Relaxed structures from a DFT study of a proton bound to O at the 180° domain wall on (100) in tetragonal BaTiO3

They can include metastable forms and reference structures, such as a clean host or a free molecule. Learned potentials proposed many of the starting structures, and made any amorphous part.

The defect with the wall at one place (Ba36HO108Ti36, charge +1), relaxed in r2SCAN+rVV10:
181
Lattice="8.3186 0 0 0 7.8106 0 -0.0004 0 35.1627" pbc="T T T"
Ba 4.149 0.02 0.005
Ba 8.308 0.02 0.005
O 2.068 1.973 -0.003
O 6.227 1.972 -0.002
Ba 4.149 3.925 0.005
Ba 8.308 3.925 0.005
O 2.068 5.877 -0.003
O 6.227 5.878 -0.002
O 2.119 0.02 1.951
O 6.278 0.02 1.952
O 0.108 1.972 1.959
Ti 1.937 1.973 1.96
O 4.267 1.972 1.96
Ti 6.096 1.973 1.961
O 2.119 3.925 1.952
O 6.278 3.925 1.952
O 0.108 5.878 1.959
Ti 1.937 5.878 1.96
O 4.267 5.878 1.959
Ti 6.096 5.878 1.961
Ba 4.092 0.02 3.909
Ba 8.25 0.02 3.909
O 2.116 1.972 3.91
O 6.276 1.972 3.91
Ba 4.092 3.925 3.909
Ba 8.25 3.925 3.909
O 2.117 5.878 3.91
O 6.276 5.877 3.91
O 2.114 0.02 5.865
O 6.273 0.019 5.864
O 0.11 1.972 5.862
Ti 1.933 1.972 5.855
O 4.269 1.972 5.862
Ti 6.092 1.972 5.858
O 2.115 3.925 5.865
O 6.273 3.925 5.864
O 0.11 5.877 5.862
Ti 1.933 5.877 5.855
O 4.268 5.877 5.862
Ti 6.092 5.878 5.858
Ba 4.095 0.02 7.811
Ba 8.252 0.019 7.81
O 2.119 1.972 7.82
O 6.278 1.972 7.818
Ba 4.095 3.925 7.811
Ba 8.252 3.925 7.81
O 2.119 5.877 7.82
O 6.278 5.877 7.818
O 2.125 0.019 9.779
O 6.283 0.019 9.776
O 0.114 1.972 9.765
Ti 1.942 1.972 9.75
O 4.271 1.972 9.766
Ti 6.1 1.972 9.755
O 2.125 3.924 9.78
O 6.283 3.924 9.775
O 0.114 5.877 9.765
Ti 1.942 5.877 9.75
O 4.271 5.877 9.765
Ti 6.1 5.878 9.755
Ba 4.158 0.019 11.716
Ba 8.314 0.019 11.714
O 2.073 1.971 11.735
O 6.233 1.972 11.73
Ba 4.158 3.925 11.716
Ba 8.314 3.925 11.714
O 2.073 5.878 11.735
O 6.233 5.876 11.729
O 2.023 0.019 13.693
O 6.183 0.019 13.681
Ti 2.203 1.972 13.652
O 4.031 1.972 13.683
Ti 6.365 1.972 13.661
O 8.196 1.972 13.683
O 2.022 3.924 13.688
O 6.183 3.924 13.683
Ti 2.202 5.877 13.653
O 4.031 5.877 13.683
Ti 6.365 5.878 13.661
O 8.196 5.877 13.682
Ba 0.045 0.019 15.619
Ba 4.206 0.019 15.618
O 6.18 1.969 15.639
Ba 0.045 3.924 15.62
Ba 4.206 3.924 15.618
O 6.18 5.879 15.639
O 2.023 1.977 15.655
O 2.023 5.872 15.654
O 2.017 0.019 17.606
O 6.182 0.019 17.592
Ti 2.197 1.967 17.556
O 4.022 1.968 17.589
Ti 6.363 1.968 17.561
O 8.19 1.969 17.585
O 2.02 3.924 17.63
O 6.186 3.924 17.586
Ti 2.197 5.881 17.556
O 4.022 5.881 17.589
Ti 6.364 5.88 17.561
O 8.19 5.879 17.585
Ba 0.007 0.019 19.526
Ba 4.216 0.019 19.526
O 6.176 1.972 19.539
Ba 0.01 3.924 19.51
Ba 4.238 3.924 19.494
O 6.176 5.877 19.539
O 2.01 1.945 19.581
O 2.01 5.904 19.581
O 1.997 0.019 21.516
O 6.169 0.019 21.496
O 4.018 1.991 21.489
Ti 6.362 1.982 21.484
O 8.182 1.976 21.491
Ti 2.209 2.071 21.464
O 2.002 3.925 21.515
O 6.173 3.924 21.487
Ti 2.208 5.777 21.463
O 4.018 5.858 21.489
Ti 6.362 5.867 21.483
O 8.182 5.873 21.491
H 2.042 0.02 22.481
O 2.001 1.889 23.402
O 6.173 1.979 23.447
O 6.173 5.871 23.447
O 2.001 5.959 23.403
Ba 4.299 0.02 23.487
Ba 8.198 0.019 23.512
Ba 0.011 3.924 23.466
Ba 4.223 3.925 23.472
O 2.016 3.924 25.329
O 2.002 0.019 25.393
O 6.176 0.02 25.401
Ti 2.19 1.962 25.399
O 4.019 1.967 25.39
Ti 6.345 1.986 25.441
O 8.172 1.979 25.406
O 6.164 3.925 25.405
Ti 2.19 5.891 25.398
O 4.019 5.883 25.39
Ti 6.345 5.863 25.44
O 8.172 5.871 25.406
O 2.015 1.983 27.327
O 6.163 1.975 27.347
O 2.015 5.866 27.328
O 6.163 5.876 27.348
Ba 0.039 0.02 27.367
Ba 4.189 0.02 27.367
Ba 0.049 3.925 27.363
Ba 4.18 3.925 27.364
O 2.016 0.02 29.286
O 6.176 0.02 29.297
Ti 2.196 1.973 29.32
O 4.019 1.973 29.303
Ti 6.357 1.973 29.327
O 8.182 1.973 29.302
O 2.016 3.925 29.295
O 6.176 3.925 29.297
Ti 2.196 5.878 29.319
O 4.019 5.877 29.303
Ti 6.357 5.876 29.326
O 8.182 5.877 29.302
O 2.016 1.97 31.246
O 2.016 5.88 31.246
Ba 0.041 0.02 31.264
Ba 4.2 0.02 31.264
O 6.176 1.973 31.25
Ba 0.042 3.925 31.265
Ba 4.199 3.925 31.264
O 6.176 5.877 31.25
O 2.016 0.019 33.207
O 6.176 0.019 33.208
Ti 2.198 1.973 33.22
O 4.027 1.972 33.206
Ti 6.358 1.974 33.222
O 8.187 1.972 33.206
O 2.016 3.925 33.205
O 6.176 3.925 33.208
Ti 2.198 5.879 33.219
O 4.027 5.878 33.206
Ti 6.358 5.879 33.222
O 8.187 5.878 33.206

The defect with the wall at one place (Ba36HO108Ti36, charge +1), relaxed in r2SCAN+rVV10:
181
Lattice="8.3186 0 0 0 7.8106 0 -0.0004 0 35.1627" pbc="T T T"
O 2.058 1.97 0.014
O 6.217 1.972 0.008
O 2.058 5.877 0.013
O 6.217 5.876 0.008
Ti 1.929 1.973 1.932
Ti 6.085 1.972 1.94
Ti 1.929 5.877 1.932
Ti 6.085 5.877 1.94
O 2.108 0.018 1.971
O 6.266 0.019 1.959
O 0.1 1.972 1.961
O 4.254 1.972 1.961
O 2.109 3.924 1.967
O 6.267 3.924 1.962
O 0.1 5.876 1.961
O 4.254 5.876 1.961
Ba 4.086 0.019 3.897
Ba 8.244 0.019 3.897
O 2.109 1.976 3.933
O 6.269 1.969 3.918
Ba 4.086 3.924 3.899
Ba 8.244 3.924 3.897
O 2.109 5.872 3.933
O 6.269 5.879 3.918
Ti 1.934 1.967 5.835
Ti 6.086 1.968 5.84
Ti 1.934 5.881 5.835
Ti 6.086 5.88 5.84
O 2.115 0.019 5.884
O 6.268 0.019 5.871
O 0.109 1.968 5.868
O 4.26 1.969 5.864
O 2.111 3.924 5.909
O 6.264 3.924 5.865
O 0.109 5.881 5.868
O 4.26 5.879 5.864
Ba 4.124 0.019 7.806
Ba 8.234 0.019 7.805
O 6.274 1.972 7.818
Ba 4.121 3.924 7.789
Ba 8.212 3.924 7.773
O 6.274 5.877 7.818
O 2.122 1.944 7.859
O 2.122 5.904 7.859
Ti 1.923 2.071 9.743
Ti 1.922 5.777 9.742
O 2.134 0.019 9.795
O 6.28 0.019 9.775
O 0.113 1.99 9.767
O 4.268 1.976 9.77
Ti 6.089 1.982 9.762
O 2.13 3.924 9.794
O 6.277 3.924 9.766
O 0.113 5.858 9.767
O 4.268 5.873 9.77
Ti 6.088 5.868 9.762
H 2.089 0.015 10.759
O 2.13 1.889 11.681
O 6.277 1.979 11.726
Ba 4.12 3.925 11.745
O 6.277 5.87 11.725
O 2.13 5.96 11.681
Ba 4.252 0.02 11.791
Ba 8.151 0.02 11.766
Ba 8.227 3.925 11.751
O 2.115 3.924 13.607
O 2.129 0.018 13.671
O 6.274 0.019 13.68
O 0.112 1.966 13.669
Ti 1.941 1.962 13.678
O 4.278 1.979 13.684
Ti 6.105 1.987 13.719
O 6.285 3.925 13.684
O 0.112 5.883 13.669
Ti 1.941 5.891 13.678
O 4.278 5.87 13.685
Ti 6.105 5.863 13.72
Ba 4.092 0.02 15.646
Ba 8.261 0.02 15.646
O 2.117 1.983 15.605
O 6.287 1.974 15.626
Ba 4.082 3.925 15.642
Ba 8.27 3.925 15.643
O 2.117 5.866 15.606
O 6.287 5.875 15.626
O 2.115 0.019 17.564
O 6.273 0.019 17.575
O 0.112 1.973 17.581
Ti 1.935 1.973 17.599
O 4.267 1.972 17.581
Ti 6.092 1.974 17.605
O 2.115 3.924 17.574
O 6.274 3.925 17.575
O 0.112 5.877 17.581
Ti 1.935 5.878 17.598
O 4.267 5.877 17.581
Ti 6.092 5.877 17.605
Ba 4.089 0.02 19.543
Ba 8.25 0.02 19.543
O 2.114 1.97 19.524
O 6.274 1.972 19.529
Ba 4.089 3.925 19.543
Ba 8.25 3.925 19.543
O 2.115 5.879 19.524
O 6.274 5.877 19.529
O 2.114 0.019 21.486
O 6.273 0.019 21.486
O 0.104 1.972 21.484
Ti 1.933 1.973 21.499
O 4.262 1.972 21.485
Ti 6.091 1.973 21.501
O 2.114 3.924 21.484
O 6.273 3.924 21.487
O 0.104 5.877 21.484
Ti 1.933 5.879 21.498
O 4.262 5.878 21.485
Ti 6.091 5.878 21.5
Ba 4.142 0.02 23.447
Ba 8.301 0.02 23.446
O 2.063 1.972 23.439
O 6.223 1.971 23.439
Ba 4.142 3.925 23.447
Ba 8.301 3.925 23.446
O 2.063 5.876 23.439
O 6.223 5.877 23.44
O 2.012 0.019 25.393
O 6.171 0.019 25.393
Ti 2.194 1.973 25.401
O 4.022 1.972 25.401
Ti 6.354 1.974 25.403
O 8.183 1.972 25.401
O 2.012 3.924 25.393
O 6.172 3.924 25.393
Ti 2.194 5.879 25.401
O 4.023 5.877 25.401
Ti 6.354 5.879 25.403
O 8.183 5.877 25.401
Ba 4.199 0.02 27.35
Ba 4.199 3.925 27.35
Ba 0.039 0.02 27.35
O 2.014 1.971 27.352
O 6.174 1.971 27.351
Ba 0.039 3.925 27.35
O 2.015 5.877 27.351
O 6.174 5.876 27.351
O 2.017 0.018 29.306
O 6.176 0.018 29.305
Ti 2.198 1.974 29.297
O 4.021 1.972 29.303
Ti 6.358 1.974 29.299
O 8.181 1.971 29.304
O 2.017 3.924 29.306
O 6.176 3.923 29.305
Ti 2.198 5.879 29.297
O 4.021 5.877 29.303
Ti 6.358 5.879 29.299
O 8.181 5.877 29.304
Ba 0.036 0.02 31.253
Ba 4.197 0.02 31.252
O 2.012 1.971 31.261
O 6.172 1.971 31.259
Ba 0.036 3.925 31.252
Ba 4.197 3.925 31.252
O 2.012 5.876 31.262
O 6.172 5.876 31.259
O 2.006 0.018 33.22
O 6.166 0.018 33.217
Ti 2.189 1.973 33.192
O 4.017 1.971 33.206
Ti 6.349 1.973 33.197
O 8.178 1.972 33.207
O 2.006 3.923 33.221
O 6.166 3.924 33.217
Ti 2.189 5.878 33.192
O 4.017 5.877 33.206
Ti 6.349 5.878 33.197
O 8.178 5.877 33.207
Ba 4.136 0.019 35.156
Ba 8.292 0.019 35.157
Ba 4.136 3.925 35.156
Ba 8.292 3.925 35.157

The defect with the wall at one place (Ba36HO108Ti36, charge +1), relaxed in r2SCAN+rVV10:
181
Lattice="8.3186 0 0 0 7.8106 0 -0.0004 0 35.1627" pbc="T T T"
Ba 4.146 0.018 0
Ba 8.304 0.019 0
O 2.066 1.97 0.002
O 6.225 1.971 0.001
Ba 4.146 3.924 0
Ba 8.304 3.924 0
O 2.066 5.876 0.002
O 6.225 5.876 0.001
Ti 1.935 1.971 1.949
Ti 1.935 5.877 1.949
O 2.116 0.018 1.956
O 6.275 0.018 1.954
O 0.106 1.971 1.958
O 4.264 1.971 1.959
Ti 6.093 1.971 1.951
O 2.116 3.923 1.955
O 6.275 3.924 1.954
O 0.106 5.876 1.958
O 4.264 5.876 1.959
Ti 6.093 5.877 1.951
Ba 4.091 0.019 3.904
Ba 8.248 0.019 3.903
O 2.115 1.971 3.915
O 6.274 1.971 3.912
Ba 4.09 3.924 3.904
Ba 8.248 3.924 3.903
O 2.115 5.876 3.915
O 6.274 5.877 3.912
Ti 1.932 1.971 5.844
Ti 6.09 1.971 5.849
Ti 1.932 5.877 5.844
Ti 6.09 5.877 5.849
O 2.114 0.019 5.87
O 6.272 0.019 5.867
O 0.11 1.971 5.862
O 4.267 1.971 5.862
O 2.113 3.924 5.87
O 6.272 3.924 5.866
O 0.11 5.877 5.862
O 4.267 5.877 5.862
Ba 4.095 0.019 7.806
Ba 8.251 0.019 7.805
O 2.118 1.97 7.826
O 6.277 1.972 7.821
Ba 4.095 3.924 7.806
Ba 8.251 3.924 7.805
O 2.118 5.878 7.826
O 6.277 5.876 7.821
Ti 1.944 1.972 9.74
Ti 6.099 1.972 9.748
Ti 1.944 5.877 9.74
Ti 6.099 5.877 9.748
O 2.126 0.019 9.789
O 6.283 0.019 9.777
O 0.115 1.972 9.766
O 4.269 1.972 9.766
O 2.126 3.924 9.784
O 6.283 3.924 9.779
O 0.115 5.877 9.766
O 4.269 5.876 9.766
Ba 4.158 0.019 11.712
Ba 8.315 0.019 11.707
O 2.072 1.977 11.746
O 6.232 1.969 11.73
Ba 4.157 3.924 11.712
Ba 8.315 3.924 11.709
O 2.072 5.872 11.746
O 6.232 5.879 11.73
Ti 2.197 1.968 13.649
Ti 2.197 5.881 13.649
O 2.018 0.019 13.697
O 6.184 0.019 13.684
O 4.029 1.968 13.686
Ti 6.366 1.969 13.656
O 8.198 1.97 13.682
O 2.022 3.925 13.722
O 6.186 3.924 13.677
O 4.028 5.881 13.686
Ti 6.366 5.881 13.655
O 8.197 5.879 13.682
Ba 0.011 0.019 15.621
Ba 4.22 0.019 15.62
O 6.182 1.972 15.633
Ba 0.015 3.925 15.604
Ba 4.242 3.925 15.588
O 6.182 5.877 15.634
O 2.015 1.945 15.675
O 2.015 5.905 15.677
O 2.001 0.019 17.612
O 6.173 0.019 17.591
O 4.022 1.991 17.582
Ti 6.366 1.98 17.578
O 8.186 1.976 17.586
Ti 2.213 2.072 17.556
O 2.006 3.924 17.61
O 6.177 3.924 17.582
Ti 2.213 5.779 17.56
O 4.022 5.858 17.584
Ti 6.365 5.866 17.578
O 8.186 5.872 17.587
H 2.045 0.04 18.576
O 2.004 1.885 19.497
O 6.176 1.978 19.542
O 6.176 5.869 19.542
O 2.004 5.955 19.499
Ba 4.302 0.017 19.581
Ba 8.201 0.016 19.607
Ba 0.014 3.922 19.56
Ba 4.226 3.923 19.567
O 2.018 3.922 21.424
O 2.004 0.017 21.488
O 6.178 0.018 21.496
Ti 2.192 1.959 21.493
O 4.021 1.964 21.485
Ti 6.347 1.984 21.535
O 8.174 1.977 21.501
O 6.166 3.923 21.5
Ti 2.192 5.887 21.492
O 4.021 5.881 21.486
Ti 6.347 5.86 21.535
O 8.174 5.868 21.501
O 2.015 1.981 23.422
O 6.164 1.972 23.442
O 2.015 5.864 23.423
O 6.164 5.873 23.443
Ba 0.04 0.017 23.462
Ba 4.19 0.017 23.461
Ba 0.05 3.922 23.458
Ba 4.18 3.922 23.459
O 2.016 0.018 25.381
O 6.177 0.017 25.391
Ti 2.196 1.97 25.414
O 4.019 1.97 25.398
Ti 6.357 1.971 25.421
O 8.182 1.97 25.397
O 2.016 3.923 25.39
O 6.176 3.922 25.391
Ti 2.196 5.874 25.413
O 4.019 5.875 25.398
Ti 6.357 5.874 25.421
O 8.182 5.875 25.397
O 2.014 1.968 27.341
O 6.174 1.97 27.345
O 2.015 5.878 27.341
O 6.174 5.875 27.345
Ba 0.042 0.018 27.358
Ba 4.2 0.018 27.358
Ba 0.042 3.923 27.359
Ba 4.199 3.923 27.358
O 2.02 0.017 29.298
O 6.18 0.017 29.299
Ti 2.201 1.971 29.313
O 4.024 1.97 29.302
Ti 6.361 1.972 29.316
O 8.184 1.97 29.303
O 2.02 3.922 29.296
O 6.18 3.922 29.299
Ti 2.201 5.877 29.313
O 4.024 5.876 29.302
Ti 6.361 5.877 29.315
O 8.184 5.876 29.303
Ba 0.043 0.018 31.26
Ba 4.202 0.018 31.259
O 2.018 1.97 31.252
O 6.177 1.97 31.253
Ba 0.043 3.924 31.259
Ba 4.202 3.924 31.259
O 2.018 5.875 31.252
O 6.177 5.875 31.252
O 2.016 0.018 33.21
O 6.175 0.018 33.211
Ti 2.197 1.972 33.21
O 4.026 1.971 33.205
Ti 6.357 1.972 33.211
O 8.186 1.971 33.206
O 2.015 3.923 33.211
O 6.175 3.923 33.211
Ti 2.197 5.877 33.21
O 4.026 5.876 33.205
Ti 6.357 5.877 33.211
O 8.186 5.876 33.206

The defect with the wall at one place (Ba36HO108Ti36, charge +1), relaxed in r2SCAN+rVV10:
181
Lattice="8.3186 0 0 0 7.8106 0 -0.0004 0 35.1627" pbc="T T T"
Ba 4.149 0.019 0.002
Ba 8.307 0.019 0.003
O 2.068 1.971 0.001
O 6.228 1.972 0.002
Ba 4.149 3.925 0.002
Ba 8.307 3.924 0.003
O 2.068 5.877 0.001
O 6.228 5.877 0.002
O 2.116 0.019 1.955
O 6.275 0.019 1.955
O 0.106 1.972 1.96
Ti 1.934 1.972 1.955
O 4.264 1.972 1.96
Ti 6.093 1.972 1.954
O 2.116 3.924 1.955
O 6.275 3.924 1.955
O 0.105 5.877 1.96
Ti 1.934 5.877 1.955
O 4.264 5.877 1.96
Ti 6.093 5.877 1.954
Ba 4.087 0.019 3.906
Ba 8.246 0.019 3.906
O 2.111 1.972 3.914
O 6.271 1.972 3.914
Ba 4.087 3.925 3.906
Ba 8.246 3.925 3.906
O 2.111 5.877 3.914
O 6.271 5.877 3.914
Ti 6.085 1.972 5.85
Ti 6.085 5.877 5.85
O 2.107 0.019 5.867
O 6.266 0.019 5.867
O 0.103 1.972 5.863
Ti 1.926 1.972 5.852
O 4.261 1.972 5.862
O 2.107 3.925 5.869
O 6.266 3.924 5.867
O 0.103 5.877 5.863
Ti 1.926 5.878 5.852
O 4.261 5.877 5.863
Ba 4.083 0.019 7.807
Ba 8.243 0.019 7.808
O 2.11 1.97 7.825
O 6.269 1.972 7.821
Ba 4.083 3.925 7.807
Ba 8.244 3.925 7.808
O 2.11 5.88 7.825
O 6.27 5.877 7.821
Ti 6.083 1.973 9.745
Ti 6.083 5.876 9.745
O 2.106 0.02 9.786
O 6.264 0.019 9.775
O 0.104 1.972 9.768
Ti 1.927 1.972 9.752
O 4.258 1.973 9.768
O 2.107 3.925 9.776
O 6.265 3.925 9.775
O 0.103 5.877 9.768
Ti 1.927 5.877 9.752
O 4.258 5.877 9.769
Ba 4.081 0.019 11.707
Ba 8.25 0.019 11.702
O 2.106 1.984 11.744
O 6.272 1.974 11.725
Ba 4.072 3.925 11.709
Ba 8.258 3.925 11.708
O 2.106 5.866 11.744
O 6.272 5.875 11.725
Ti 6.093 1.986 13.632
Ti 6.093 5.863 13.632
O 2.116 0.02 13.68
O 6.263 0.019 13.671
O 0.097 1.971 13.674
Ti 1.932 1.96 13.672
O 4.261 1.976 13.668
O 2.112 3.926 13.748
O 6.274 3.925 13.672
O 0.097 5.879 13.674
Ti 1.932 5.888 13.673
O 4.261 5.874 13.668
Ba 4.259 0.019 15.586
Ba 8.157 0.02 15.563
O 6.222 1.979 15.627
Ba 4.18 3.925 15.603
Ba 8.286 3.925 15.609
O 6.222 5.87 15.628
O 2.059 1.889 15.672
O 2.059 5.964 15.673
H 2.007 0.004 16.595
O 1.996 0.018 17.56
O 6.17 0.018 17.578
O 4.03 1.99 17.593
Ti 6.366 1.982 17.595
O 8.191 1.976 17.587
Ti 2.217 2.069 17.613
O 2.008 3.924 17.558
O 6.176 3.924 17.588
Ti 2.217 5.776 17.617
O 4.03 5.857 17.595
Ti 6.366 5.867 17.595
O 8.191 5.872 17.588
O 2.019 1.944 19.497
O 6.185 1.971 19.54
O 2.019 5.902 19.498
O 6.185 5.876 19.54
Ba 0.013 0.019 19.551
Ba 4.223 0.019 19.554
Ba 0.018 3.924 19.567
Ba 4.245 3.924 19.585
O 2.025 3.923 21.448
O 2.021 0.018 21.472
O 6.187 0.018 21.486
Ti 2.202 1.968 21.522
O 4.027 1.967 21.49
Ti 6.369 1.968 21.518
O 8.196 1.969 21.494
O 6.191 3.924 21.492
Ti 2.202 5.882 21.523
O 4.027 5.88 21.49
Ti 6.369 5.88 21.517
O 8.196 5.878 21.494
O 2.025 1.976 23.424
O 6.182 1.969 23.44
O 2.024 5.871 23.424
O 6.182 5.878 23.44
Ba 0.049 0.019 23.46
Ba 4.21 0.019 23.46
Ba 0.048 3.924 23.458
Ba 4.209 3.924 23.46
O 2.028 0.018 25.382
O 6.189 0.018 25.394
Ti 2.208 1.973 25.425
O 4.031 1.972 25.398
Ti 6.37 1.972 25.417
O 8.195 1.971 25.398
O 2.028 3.924 25.386
O 6.188 3.924 25.391
Ti 2.208 5.877 25.425
O 4.031 5.876 25.398
Ti 6.37 5.878 25.417
O 8.195 5.876 25.398
O 2.025 1.97 27.34
O 6.184 1.972 27.346
O 2.025 5.877 27.34
O 6.184 5.876 27.346
Ba 0.049 0.019 27.36
Ba 4.212 0.019 27.361
Ba 0.049 3.924 27.36
Ba 4.212 3.924 27.361
O 2.028 0.019 29.297
O 6.188 0.019 29.3
Ti 2.209 1.972 29.321
O 4.032 1.972 29.304
Ti 6.369 1.972 29.316
O 8.193 1.971 29.304
O 2.028 3.924 29.296
O 6.188 3.924 29.3
Ti 2.209 5.877 29.321
O 4.032 5.877 29.304
Ti 6.369 5.877 29.316
O 8.193 5.877 29.304
Ba 0.048 0.019 31.262
Ba 4.209 0.019 31.262
O 2.024 1.972 31.251
O 6.184 1.971 31.253
Ba 0.048 3.924 31.262
Ba 4.209 3.924 31.262
O 2.024 5.876 31.251
O 6.184 5.877 31.253
O 2.02 0.019 33.21
O 6.179 0.019 33.212
Ti 2.202 1.972 33.216
O 4.03 1.972 33.207
Ti 6.362 1.972 33.214
O 8.191 1.972 33.207
O 2.02 3.924 33.21
O 6.179 3.924 33.212
Ti 2.201 5.877 33.216
O 4.03 5.877 33.207
Ti 6.362 5.877 33.214
O 8.191 5.877 33.207

The defect with the wall at one place (Ba36HO108Ti36, charge +1), relaxed in r2SCAN+rVV10:
181
Lattice="8.3186 0 0 0 7.8106 0 -0.0004 0 35.1627" pbc="T T T"
Ba 4.145 0.019 0.001
Ba 8.303 0.019 0.002
O 2.065 1.971 0.002
O 6.224 1.971 0.002
Ba 4.145 3.924 0.001
Ba 8.303 3.924 0.002
O 2.065 5.876 0.002
O 6.224 5.876 0.002
O 2.113 0.018 1.956
O 6.272 0.018 1.955
O 0.102 1.971 1.959
Ti 1.931 1.972 1.951
O 4.26 1.971 1.959
Ti 6.089 1.972 1.953
O 2.113 3.923 1.956
O 6.272 3.923 1.955
O 0.102 5.876 1.959
Ti 1.931 5.877 1.952
O 4.26 5.876 1.959
Ti 6.089 5.877 1.954
Ba 4.084 0.018 3.905
Ba 8.242 0.018 3.905
O 2.108 1.971 3.915
O 6.267 1.97 3.914
Ba 4.084 3.923 3.905
Ba 8.242 3.923 3.905
O 2.108 5.876 3.915
O 6.267 5.876 3.913
Ti 1.923 1.97 5.847
Ti 1.923 5.875 5.847
O 2.104 0.018 5.87
O 6.263 0.018 5.867
O 0.1 1.97 5.863
O 4.258 1.97 5.863
Ti 6.082 1.97 5.851
O 2.104 3.923 5.87
O 6.263 3.923 5.866
O 0.1 5.876 5.863
O 4.258 5.876 5.863
Ti 6.082 5.875 5.852
Ba 4.083 0.017 7.808
Ba 8.239 0.017 7.807
O 2.107 1.969 7.827
O 6.267 1.97 7.822
Ba 4.083 3.923 7.807
Ba 8.239 3.922 7.806
O 2.107 5.876 7.827
O 6.267 5.874 7.821
Ti 1.924 1.97 9.743
Ti 6.081 1.97 9.75
Ti 1.924 5.874 9.742
O 2.104 0.017 9.785
O 6.262 0.016 9.774
O 0.101 1.97 9.769
O 4.256 1.97 9.769
O 2.104 3.922 9.78
O 6.262 3.922 9.776
O 0.101 5.874 9.769
O 4.256 5.874 9.769
Ti 6.081 5.876 9.751
Ba 4.083 0.017 11.708
Ba 8.241 0.017 11.707
O 2.107 1.974 11.742
O 6.268 1.967 11.728
Ba 4.084 3.922 11.71
Ba 8.241 3.922 11.707
O 2.108 5.87 11.742
O 6.268 5.876 11.727
Ti 1.93 1.965 13.646
Ti 6.081 1.966 13.65
Ti 1.93 5.878 13.644
Ti 6.081 5.878 13.65
O 2.11 0.016 13.694
O 6.264 0.016 13.681
O 0.105 1.965 13.677
O 4.255 1.967 13.674
O 2.106 3.921 13.718
O 6.26 3.921 13.675
O 0.105 5.878 13.676
O 4.255 5.876 13.673
Ba 4.119 0.017 15.617
Ba 8.228 0.017 15.614
O 6.266 1.969 15.628
Ba 4.114 3.92 15.601
Ba 8.206 3.92 15.582
O 6.266 5.875 15.627
O 2.113 1.941 15.671
O 2.114 5.899 15.666
Ti 1.914 5.77 17.546
O 2.135 0.016 17.606
O 6.281 0.018 17.589
O 0.102 1.989 17.575
O 4.26 1.974 17.581
Ti 6.085 1.979 17.573
Ti 1.914 2.063 17.559
O 2.124 3.922 17.608
O 6.274 3.924 17.58
O 0.101 5.854 17.57
O 4.26 5.871 17.578
Ti 6.085 5.866 17.572
H 2.124 7.77 18.57
O 2.073 1.896 19.496
O 6.229 1.98 19.54
O 6.229 5.871 19.539
O 2.074 5.971 19.49
Ba 4.293 0.021 19.604
Ba 8.192 0.02 19.581
Ba 4.165 3.925 19.558
Ba 8.27 3.924 19.565
O 2.02 3.931 21.417
O 2.016 0.024 21.485
O 6.187 0.022 21.496
Ti 2.2 1.958 21.495
O 4.035 1.973 21.493
Ti 6.358 1.985 21.536
O 8.189 1.977 21.499
O 6.176 3.927 21.495
Ti 2.2 5.886 21.495
O 4.035 5.881 21.492
Ti 6.358 5.863 21.535
O 8.189 5.876 21.498
O 2.026 1.987 23.422
O 6.179 1.976 23.443
O 2.027 5.869 23.42
O 6.179 5.877 23.442
Ba 0.051 0.02 23.46
Ba 4.201 0.02 23.465
Ba 0.061 3.926 23.458
Ba 4.193 3.926 23.459
O 2.026 0.021 25.379
O 6.186 0.02 25.392
Ti 2.205 1.974 25.416
O 4.029 1.973 25.398
Ti 6.367 1.975 25.422
O 8.192 1.974 25.398
O 2.026 3.926 25.39
O 6.186 3.925 25.392
Ti 2.205 5.879 25.416
O 4.029 5.878 25.398
Ti 6.368 5.878 25.422
O 8.193 5.878 25.398
O 2.022 1.97 27.34
O 6.182 1.972 27.346
O 2.022 5.88 27.34
O 6.182 5.877 27.345
Ba 0.049 0.021 27.359
Ba 4.207 0.021 27.359
Ba 0.049 3.926 27.36
Ba 4.207 3.926 27.359
O 2.025 0.019 29.298
O 6.185 0.018 29.299
Ti 2.206 1.974 29.315
O 4.029 1.972 29.303
Ti 6.366 1.975 29.317
O 8.19 1.972 29.304
O 2.026 3.924 29.296
O 6.185 3.924 29.3
Ti 2.206 5.88 29.316
O 4.029 5.878 29.303
Ti 6.366 5.88 29.317
O 8.19 5.878 29.304
Ba 0.046 0.02 31.261
Ba 4.205 0.02 31.261
O 2.021 1.972 31.251
O 6.18 1.971 31.253
Ba 0.046 3.926 31.261
Ba 4.205 3.926 31.261
O 2.021 5.876 31.251
O 6.18 5.877 31.253
O 2.016 0.018 33.211
O 6.176 0.018 33.211
Ti 2.198 1.973 33.212
O 4.027 1.972 33.207
Ti 6.358 1.973 33.213
O 8.187 1.972 33.207
O 2.016 3.924 33.211
O 6.176 3.924 33.211
Ti 2.198 5.878 33.213
O 4.027 5.877 33.207
Ti 6.358 5.878 33.214
O 8.187 5.877 33.207
